Relaxed surfaces of Ru7B3 (P63mc)

Miller indices refer to the conventional cell with roughly a = 7.4 Å, c = 4.7 Å. A slab's termination, or an adsorbate's site, needn't be the most stable one. Unless it was free, the lattice is the bulk crystal's, which may come from another functional.

A (10-10) slab (12 B and 28 Ru atoms), relaxed in PBEsol:
40
Lattice="4.6871 0 0 0 7.4233 0 0 0 26.1675" pbc="T T F"
Ru 2.04 3.712 7.424
Ru 0.81 1.341 7.673
B 3.364 2.042 7.667
B 3.364 5.381 7.667
Ru 0.81 6.082 7.673
Ru 3.265 0 8.274
Ru 4.474 3.712 8.524
B 1.249 0 9.147
Ru 2.33 2.339 9.607
Ru 2.33 5.085 9.607
Ru 4.669 1.431 10.181
Ru 4.669 5.993 10.181
B 3.752 3.712 10.548
Ru 2.389 0 10.936
Ru 0.908 3.712 11.564
B 1.294 1.603 11.868
B 1.294 5.821 11.868
Ru 3.24 2.372 12.29
Ru 3.24 5.051 12.29
Ru 0.037 0 12.531
Ru 2.381 0 13.636
Ru 0.897 2.372 13.878
Ru 0.897 5.051 13.878
B 3.638 1.603 14.299
B 3.638 5.821 14.299
Ru 3.251 3.712 14.604
Ru 0.046 0 15.231
B 1.409 3.712 15.619
Ru 2.325 1.431 15.987
Ru 2.325 5.993 15.987
Ru 4.673 2.339 16.561
Ru 4.673 5.085 16.561
B 3.592 0 17.02
Ru 2.131 3.712 17.644
Ru 0.922 0 17.893
Ru 3.153 1.341 18.495
B 1.021 2.042 18.501
B 1.021 5.381 18.501
Ru 3.153 6.082 18.495
Ru 4.384 3.712 18.743

A (0001) slab (18 B and 42 Ru atoms), relaxed in PBEsol with the first 20 atoms held:
60
Lattice="7.4233 0 0 -3.7117 6.4288 0 0 0 27.3859" pbc="T T F"
Ru 3.712 2.143 11.93
Ru -1.375 3.492 11.897
Ru 1.375 3.492 11.897
Ru 0 5.874 11.897
Ru 1.355 0.782 12.733
Ru 6.068 0.782 12.733
Ru 3.712 4.864 12.733
B 0 2.44 13.145
B -1.598 5.209 13.145
B 1.598 5.209 13.145
Ru 3.712 0.555 14.241
Ru 2.336 2.937 14.241
Ru 5.087 2.937 14.241
Ru 0 4.286 14.274
Ru 0 1.565 15.077
Ru -2.357 5.646 15.077
Ru 2.357 5.646 15.077
B 2.113 1.22 15.489
B 5.31 1.22 15.489
B 3.712 3.988 15.489
Ru -1.439 3.455 7.251
Ru 1.439 3.455 7.251
Ru 0 5.947 7.251
Ru 3.712 2.143 7.477
Ru 1.327 0.766 8.219
Ru 6.096 0.766 8.219
Ru 3.712 4.897 8.219
B 0 2.44 8.332
B -1.598 5.209 8.332
B 1.598 5.209 8.332
Ru 3.712 0.571 9.535
Ru 2.35 2.929 9.535
Ru 5.073 2.929 9.535
Ru 0 4.286 9.583
Ru 0 1.605 10.429
Ru -2.322 5.626 10.429
Ru 2.322 5.626 10.429
B 2.107 1.217 10.807
B 5.316 1.217 10.807
B 3.712 3.995 10.807
Ru -1.421 3.466 16.585
Ru 1.421 3.466 16.585
Ru 0 5.926 16.585
Ru 3.712 2.143 16.67
Ru 1.356 0.783 17.425
Ru 6.067 0.783 17.425
Ru 3.712 4.863 17.425
B 0 2.475 17.766
B -1.568 5.191 17.766
B 1.568 5.191 17.766
Ru 0 4.286 18.918
Ru 3.712 0.554 18.991
Ru 2.335 2.938 18.991
Ru 5.088 2.938 18.991
Ru 0 1.653 19.606
Ru -2.28 5.602 19.606
Ru 2.28 5.602 19.606
B 1.979 1.143 19.919
B 5.444 1.143 19.919
B 3.712 4.143 19.919

A (11-20) slab (18 B and 42 Ru atoms), relaxed in PBEsol with the first 20 atoms held:
60
Lattice="4.6871 0 0 0 12.8575 0 0 0 24.2" pbc="T T F"
Ru 2.316 0.555 10.922
Ru 0.006 2.143 10.922
B 3.565 3.988 10.922
Ru 0.809 4.864 10.922
Ru 3.153 7.993 10.922
B 1.221 8.869 10.922
Ru 2.35 10.715 10.922
Ru 4.66 12.303 10.922
Ru 2.316 2.937 12.297
Ru 3.153 5.646 12.277
Ru 0.809 7.211 12.277
Ru 4.66 9.921 12.297
B 3.565 1.22 12.52
B 1.221 11.637 12.52
B 1.221 5.209 13.035
B 3.565 7.649 13.035
Ru 0.809 0.782 13.278
Ru 4.66 3.492 13.258
Ru 2.316 9.366 13.258
Ru 3.153 12.075 13.278
B 1.231 2.474 7.295
B 3.575 10.384 7.295
Ru 3.107 1.639 7.362
Ru 2.363 4.319 7.363
Ru 4.63 5.919 7.35
Ru 2.287 6.939 7.35
Ru 0.019 8.538 7.363
Ru 0.764 11.219 7.362
Ru 0.845 0.768 8.554
Ru 4.605 3.429 8.565
Ru 2.262 9.429 8.565
Ru 3.188 12.09 8.554
B 1.201 5.154 8.813
B 3.544 7.703 8.813
B 3.576 1.23 9.314
B 1.232 11.627 9.314
Ru 3.197 5.652 9.537
Ru 0.853 7.205 9.537
Ru 2.289 2.935 9.553
Ru 4.632 9.922 9.553
Ru 3.146 1.53 14.619
Ru 2.335 4.332 14.6
Ru 4.634 5.886 14.64
Ru 2.29 6.972 14.64
Ru 4.678 8.525 14.6
Ru 0.802 11.328 14.619
B 1.253 2.438 14.668
B 3.597 10.42 14.668
Ru 0.741 0.768 15.977
Ru 4.552 3.431 15.972
Ru 2.208 9.426 15.972
Ru 3.084 12.09 15.977
B 0.991 5.157 16.558
B 3.335 7.7 16.558
B 3.556 1.366 16.689
Ru 3.132 5.56 16.72
Ru 0.788 7.298 16.72
B 1.213 11.492 16.689
Ru 2.214 2.979 16.761
Ru 4.558 9.878 16.761

A (10-12) slab (30 B and 70 Ru atoms), relaxed in PBEsol with the first 40 atoms held:
100
Lattice="7.4233 0 0 0 13.6852 0 0 0 25.4258" pbc="T T F"
Ru 1.375 7.285 10.608
Ru 6.048 7.285 10.608
Ru 1.355 2.753 10.656
Ru 6.068 2.753 10.656
Ru 1.375 13.606 10.798
Ru 6.048 13.606 10.798
Ru 3.712 8.86 10.923
Ru 3.712 6.029 11.101
B 1.598 9.325 11.192
B 5.825 9.325 11.192
B 0 1.336 11.61
Ru 0 11.368 11.614
Ru 3.712 3.483 11.994
B 0 6.724 12.141
Ru 3.712 12.603 12.054
Ru 1.355 5.025 12.322
Ru 6.068 5.025 12.322
Ru 0 8.845 12.569
B 1.598 12.42 12.558
B 5.825 12.42 12.558
Ru 2.336 1.245 12.81
Ru 5.087 1.245 12.81
Ru 2.357 10.398 12.857
Ru 5.067 10.398 12.857
Ru 2.336 7.566 13
Ru 5.087 7.566 13
Ru 0 2.82 13.125
Ru 0 13.674 13.303
B 2.113 3.285 13.394
B 5.31 3.285 13.394
Ru 3.712 5.328 13.815
B 3.712 8.981 13.812
Ru 0 11.128 14.196
B 3.712 0.684 14.342
Ru 0 6.563 14.255
Ru 2.357 12.671 14.523
Ru 5.067 12.671 14.523
Ru 3.712 2.805 14.771
B 2.113 6.381 14.76
B 5.31 6.381 14.76
Ru 0 9.884 7.342
Ru 3.712 1.841 7.681
B 0 5.418 7.903
Ru 3.712 10.954 7.974
B 1.582 11.027 8.086
B 5.841 11.027 8.086
Ru 1.247 3.556 8.189
Ru 6.176 3.556 8.189
Ru 0 7.529 8.296
Ru 2.338 13.229 8.432
Ru 5.085 13.229 8.432
Ru 2.218 5.964 8.568
Ru 5.206 5.964 8.568
Ru 2.303 8.857 8.615
Ru 5.12 8.857 8.615
B 2.063 1.702 8.834
B 5.361 1.702 8.834
Ru 0 1.135 8.872
Ru 0 12.154 8.994
B 3.712 7.397 9.221
Ru 3.712 3.737 9.36
Ru 0 9.578 9.815
B 3.712 12.805 9.93
Ru 0 5 9.993
Ru 2.346 11.084 10.194
Ru 5.077 11.084 10.194
Ru 3.712 1.251 10.316
B 2.121 4.815 10.304
B 5.302 4.815 10.304
Ru 1.323 8.906 14.984
Ru 6.1 8.906 14.984
Ru 1.4 4.35 15.089
Ru 6.023 4.35 15.089
Ru 1.391 1.511 15.215
Ru 6.032 1.511 15.215
Ru 3.712 10.46 15.408
Ru 3.712 7.745 15.52
B 1.583 10.958 15.608
B 5.84 10.958 15.608
B 0 2.939 15.978
Ru 0 13.033 16.063
Ru 3.712 0.556 16.418
Ru 3.712 5.2 16.475
Ru 1.352 6.732 16.644
Ru 6.071 6.732 16.644
B 0 8.402 16.939
Ru 0 10.502 16.94
B 1.646 0.441 17.087
B 5.777 0.441 17.087
Ru 2.431 2.871 17.12
Ru 4.993 2.871 17.12
Ru 2.301 12.032 17.163
Ru 5.123 12.032 17.163
Ru 2.229 9.194 17.304
Ru 5.195 9.194 17.304
Ru 0 4.351 17.441
B 1.979 4.916 17.492
B 5.444 4.916 17.492
Ru 0 1.656 17.558
B 3.712 10.576 17.773

A (10-11) slab (18 B and 42 Ru atoms), relaxed in PBEsol with the first 20 atoms held:
60
Lattice="7.4233 0 0 3.7117 7.956 0 0 0 24.768" pbc="T T F"
Ru 7.423 0.76 10.997
Ru 7.423 6.116 11.028
Ru 3.712 2.069 11.078
Ru 2.336 4.514 11.161
Ru 5.087 4.514 11.161
B 5.31 6.637 11.158
B 9.537 6.637 11.158
B 1.598 2.033 11.614
B 5.825 2.033 11.614
Ru 7.423 3.444 11.982
Ru 2.357 0.172 12.461
Ru 5.067 0.172 12.461
Ru 3.712 6.556 12.614
B 3.712 4.4 12.789
Ru 2.357 2.817 13.433
Ru 5.067 2.817 13.433
Ru 6.048 5.446 13.382
Ru 8.798 5.446 13.382
Ru 7.423 1.244 13.545
B 7.423 7.031 13.771
Ru 3.712 6.043 7.257
Ru 2.3 1.646 7.431
Ru 5.123 1.646 7.431
B 2.061 3.794 7.434
B 5.363 3.794 7.434
Ru 7.423 3.235 7.501
Ru 7.423 7.344 7.577
B 5.28 7.361 7.696
B 9.566 7.361 7.696
Ru 7.423 0.733 8.265
Ru 6.034 5.37 8.639
Ru 8.813 5.37 8.639
Ru 3.712 3.866 8.722
B 3.712 1.702 8.961
Ru 1.438 2.698 9.592
Ru 5.985 2.698 9.592
Ru 2.346 0.082 9.672
Ru 5.078 0.082 9.672
Ru 3.712 6.404 9.752
B 7.423 4.266 9.905
Ru 7.423 3.553 14.695
Ru 3.712 0.95 14.904
Ru 3.712 4.839 14.88
Ru 5.035 7.293 14.914
Ru 9.811 7.293 14.914
B 1.596 1.47 14.988
B 5.827 1.47 14.988
B 5.865 4.851 15.463
B 8.982 4.851 15.463
Ru 7.423 6.37 15.735
Ru 2.315 2.967 16.258
Ru 5.108 2.967 16.258
Ru 7.423 1.548 16.383
B 3.712 7.46 16.904
Ru 2.256 0.268 17.059
Ru 5.167 0.268 17.059
Ru 7.423 4.153 17.12
Ru 5.038 5.766 17.063
Ru 9.808 5.766 17.063
B 3.712 1.755 17.24

A (21-31) slab (30 B and 70 Ru atoms), relaxed in PBEsol with the first 32 atoms held:
100
Lattice="8.7792 0 0 1.8663 11.8109 0 0 0 24.8779" pbc="T T F"
Ru 8.217 5.647 10.468
Ru 1.87 7.15 10.496
B 1.803 2.071 10.855
Ru 3.827 5.345 10.933
B 5.121 9.46 10.895
Ru 6.178 1.432 10.962
Ru 8.575 2.913 10.991
Ru 6.793 10.729 11.196
B 1.267 5.345 11.524
Ru 4.266 7.74 11.825
B 2.418 10.892 11.824
B 7.008 3.965 12.084
Ru 2.193 3.543 12.332
Ru 6.259 5.983 12.293
Ru 8.655 7.438 12.291
Ru 3.739 1.166 12.384
B 8.159 9.512 12.383
Ru 4.99 3.433 12.532
Ru 9.19 11.359 12.537
Ru 0.942 1.029 12.566
Ru 1.94 8.972 12.625
Ru 4.372 10.474 12.653
B 4.305 5.396 13.012
B 5.757 0.974 13.052
Ru 8.681 4.757 13.12
Ru 2.298 6.238 13.148
Ru 6.33 8.67 13.09
Ru 7.43 2.243 13.353
B 3.769 8.669 13.682
B 3.054 2.405 13.981
Ru 6.768 11.065 13.983
B 9.51 7.289 14.241
B 6.684 10.75 7.474
Ru 8.003 0.975 7.727
B 6.177 4.243 7.705
B 3.712 9.155 7.99
Ru 3.663 0.644 8.068
B 3.239 2.852 8.127
Ru 7.858 8.87 8.134
Ru 9.222 6.392 8.192
Ru 3.04 11.149 8.212
Ru 5.603 2.34 8.306
Ru 1.786 8.566 8.294
B 9.74 10.494 8.325
Ru 8.129 3.818 8.416
Ru 4.211 4.707 8.428
Ru 6.582 6.158 8.353
B 2.536 6.197 8.55
Ru 1.328 1.973 8.786
Ru 5.434 9.823 8.817
Ru 7.959 11.491 8.824
Ru 4.218 7.354 9.06
B 7.484 2.04 9.351
Ru 1.741 4.431 9.579
B 8.659 7.622 9.697
B 4.477 0.693 9.959
Ru 6.173 4.098 10.132
Ru 8.522 0.246 10.2
Ru 3.709 2.723 10.185
B 5.665 6.188 10.225
Ru 3.078 9.608 10.274
Ru 2.475 0.042 10.366
Ru 6.678 8.06 10.382
Ru 9.093 9.581 10.381
B 8.815 1.017 14.539
Ru 4.713 6.873 14.494
Ru 8.757 9.281 14.474
Ru 2.355 10.735 14.46
Ru 6.24 4.493 14.595
Ru 1.072 2.874 14.689
Ru 3.456 4.359 14.74
Ru 7.52 6.735 14.678
Ru 2.516 0.493 14.791
Ru 4.944 1.983 14.823
Ru 6.947 0.221 15.182
Ru 2.427 8.054 15.217
B 6.772 8.717 15.169
B 8.309 4.346 15.26
Ru 4.83 9.634 15.27
Ru 1.217 5.634 15.556
B 4.377 0.086 15.822
Ru 7.313 2.62 16.142
B 5.536 5.759 16.318
B 3.2 10.681 16.492
Ru 0.506 0.895 16.566
Ru 2.926 2.227 16.638
Ru 7.343 10.189 16.576
Ru 8.679 7.841 16.673
Ru 5.021 3.751 16.768
Ru 3.542 6.251 16.784
Ru 5.997 7.719 16.797
Ru 9.987 10.079 16.761
B 2.712 4.359 16.86
Ru 7.542 5.378 16.854
Ru 0.707 3.526 17.117
B 7.298 0.16 17.243
Ru 5.439 1.148 17.209
B 1.916 7.896 17.3
Ru 4.909 11.488 17.266
Ru 3.693 8.896 17.444

A (30-31) slab (36 B and 84 Ru atoms), relaxed in PBEsol with the first 48 atoms held:
120
Lattice="7.4233 0 0 3.7117 15.4612 0 0 0 26.3328" pbc="T T F"
Ru 2.357 0.519 11.064
Ru 5.067 0.519 11.064
B 5.31 11.26 11.108
B 9.537 11.26 11.108
B 7.423 8.621 11.243
Ru 7.423 10.742 11.25
Ru 3.712 2.976 11.327
Ru 7.423 4.617 11.442
Ru 6.068 13.199 11.513
Ru 8.778 13.199 11.513
B 3.712 5.846 11.676
Ru 6.048 7.049 11.68
Ru 8.798 7.049 11.68
B 1.598 3.207 11.812
B 5.825 3.207 11.812
Ru 7.423 1.796 11.898
Ru 3.712 14.664 11.933
Ru 2.336 9.411 12.15
Ru 5.087 9.411 12.15
Ru 3.712 11.903 12.416
Ru 2.357 4.782 13.013
Ru 5.067 4.782 13.013
B 1.598 0.061 13.057
B 5.825 0.061 13.057
B 7.423 12.884 13.192
Ru 7.423 15.005 13.199
Ru 3.712 7.239 13.276
Ru 7.423 8.88 13.391
Ru 2.357 2 13.462
Ru 5.067 2 13.462
B 3.712 10.109 13.625
Ru 6.048 11.312 13.629
Ru 8.798 11.312 13.629
Ru 7.423 6.058 13.847
B 5.825 7.47 13.761
B 9.021 7.47 13.761
Ru 7.423 3.466 13.882
Ru 5.087 13.674 14.099
Ru 9.76 13.674 14.099
Ru 7.423 0.704 14.365
B 1.598 4.324 15.006
B 5.825 4.324 15.006
Ru 2.357 9.045 14.962
Ru 5.067 9.045 14.962
B 3.712 1.685 15.141
Ru 3.712 3.806 15.147
Ru 3.712 11.501 15.225
Ru 7.423 13.143 15.34
B 7.423 0.075 7.442
B 2.042 2.705 7.374
B 5.381 2.705 7.374
Ru 7.423 2.187 7.55
Ru 1.373 4.635 7.817
Ru 6.051 4.635 7.817
Ru 3.712 11.555 7.754
B 7.423 12.97 7.86
Ru 5.15 13.843 7.887
Ru 9.697 13.843 7.887
Ru 3.712 8.608 8.07
B 5.166 10.095 8.078
B 9.681 10.095 8.078
Ru 2.278 0.815 8.233
Ru 5.145 0.815 8.233
Ru 3.712 5.952 8.213
Ru 3.712 3.285 8.431
B 1.976 6.969 8.731
B 5.448 6.969 8.731
Ru 6.077 11.668 9.087
Ru 8.77 11.668 9.087
B 7.423 4.369 9.31
Ru 7.423 6.537 9.392
Ru 7.423 14.178 9.437
Ru 7.423 0.347 9.526
Ru 6.03 8.846 9.563
Ru 8.817 8.846 9.563
B 3.712 1.532 9.663
Ru 1.401 2.75 9.732
Ru 6.022 2.75 9.732
Ru 3.712 12.904 9.931
B 5.305 14.398 9.854
B 9.542 14.398 9.854
Ru 3.712 10.311 10.031
Ru 2.334 5.119 10.226
Ru 5.089 5.119 10.226
Ru 3.712 7.605 10.435
Ru 2.372 6.265 15.413
Ru 5.051 6.265 15.413
Ru 2.35 0.099 15.56
Ru 5.073 0.099 15.56
B 3.712 14.34 15.594
Ru 7.423 10.27 15.743
B 5.824 11.724 15.745
B 9.023 11.724 15.745
Ru 7.423 7.725 15.835
Ru 1.43 2.465 15.998
Ru 5.993 2.465 15.998
Ru 7.423 4.913 16.308
Ru 5.104 13.373 16.853
Ru 9.742 13.373 16.853
Ru 3.712 8.055 17.042
Ru 7.423 0.396 17.088
B 5.77 8.619 17.057
B 9.077 8.619 17.057
Ru 3.712 1.856 17.239
Ru 5.06 10.562 17.275
Ru 9.787 10.562 17.275
B 3.712 6.037 17.448
B 7.423 3.044 17.483
Ru 2.375 4.287 17.576
Ru 5.048 4.287 17.576
Ru 7.423 11.932 17.628
Ru 7.423 14.504 17.557
B 2.051 0.282 17.735
B 5.372 0.282 17.735
Ru 6.091 6.635 17.781
Ru 8.755 6.635 17.781
Ru 7.423 9.238 18.081
Ru 1.422 2.101 18.566
Ru 6.002 2.101 18.566
Ru 7.423 4.61 18.795

A (21-30) slab (30 B and 70 Ru atoms), relaxed in PBEsol with the first 38 atoms held:
100
Lattice="4.6871 0 0 0 19.6402 0 0 0 27.5207" pbc="T T F"
Ru 3.153 15.565 11.478
B 1.221 6.216 11.65
B 3.565 2.202 11.898
Ru 0.809 12.492 12.07
Ru 4.66 4.572 12.194
B 3.565 11.632 12.235
B 1.221 19.445 12.359
Ru 4.66 17.718 12.465
Ru 0.006 9.82 12.584
Ru 0.809 1.915 12.726
Ru 2.316 8.261 12.884
Ru 3.153 0.379 13.021
Ru 0.809 15.053 12.957
Ru 4.66 7.171 13.094
Ru 3.153 13.517 13.252
Ru 2.35 5.611 13.394
Ru 2.316 17.354 13.513
B 3.565 15.626 13.619
B 1.221 3.799 13.743
Ru 2.316 10.86 13.784
Ru 3.153 2.939 13.908
B 1.221 13.23 14.08
B 3.565 9.216 14.328
Ru 0.809 19.507 14.5
Ru 4.66 11.586 14.623
B 3.565 18.647 14.665
B 1.221 6.82 14.789
Ru 4.66 5.092 14.894
Ru 0.006 16.834 15.014
Ru 0.809 8.929 15.155
Ru 2.316 15.275 15.314
Ru 0.809 2.427 15.387
Ru 3.153 7.393 15.451
Ru 4.66 14.185 15.524
Ru 3.153 0.891 15.682
Ru 2.35 12.626 15.824
Ru 2.316 4.728 15.943
B 3.565 3.001 16.049
B 3.527 17.243 7.447
Ru 0.765 18.087 7.445
Ru 4.682 15.469 7.872
Ru 2.267 13.863 8.172
Ru 0.755 0.951 8.318
Ru 4.609 12.867 8.36
Ru 3.192 19.138 8.394
B 3.334 1.619 8.563
Ru 2.362 11.289 8.679
Ru 1.996 3.242 8.878
Ru 2.254 16.514 8.894
B 1.232 9.469 8.967
Ru 3.098 8.648 9.19
B 1.228 18.852 9.282
B 3.555 14.868 9.456
B 3.358 4.727 9.65
Ru 0.774 5.401 9.806
Ru 4.621 17.2 9.793
B 1.19 12.387 9.932
Ru 4.437 2.876 9.958
Ru 4.601 10.641 10.025
Ru 0.838 14.525 10.284
Ru 2.264 1.226 10.475
Ru 0.839 8.011 10.518
Ru 3.192 13.001 10.565
Ru 4.604 0.192 10.707
Ru 3.2 6.496 10.825
Ru 2.344 18.222 10.984
Ru 2.288 10.337 11.093
B 3.571 8.615 11.175
B 1.211 16.419 11.309
Ru 2.301 3.878 11.378
B 1.233 10.808 16.217
Ru 2.268 17.911 16.206
Ru 3.142 9.927 16.326
B 1.279 0.585 16.568
B 3.548 16.215 16.777
Ru 0.805 6.935 16.9
Ru 4.618 18.581 17.037
B 3.602 6.048 17.121
Ru 4.547 12.038 17.312
Ru 4.661 4.178 17.405
Ru 0.877 15.911 17.504
B 1.033 13.775 17.551
Ru 2.248 2.662 17.714
Ru 3.154 14.307 17.695
Ru 0.741 9.43 17.811
Ru 4.606 1.603 17.923
Ru 3.08 7.937 18.094
Ru 2.219 11.728 18.193
B 3.56 10.137 18.407
Ru 2.109 19.575 18.433
Ru 2.187 5.327 18.564
Ru 3.089 17.047 18.565
B 1.003 17.689 18.747
B 1.223 7.472 18.914
Ru 4.539 5.926 19.271
B 3.33 3.796 19.495
Ru 4.377 19.187 19.533
Ru 0.781 3.427 19.713
B 0.955 1.292 19.852
Ru 3.066 1.824 20.02
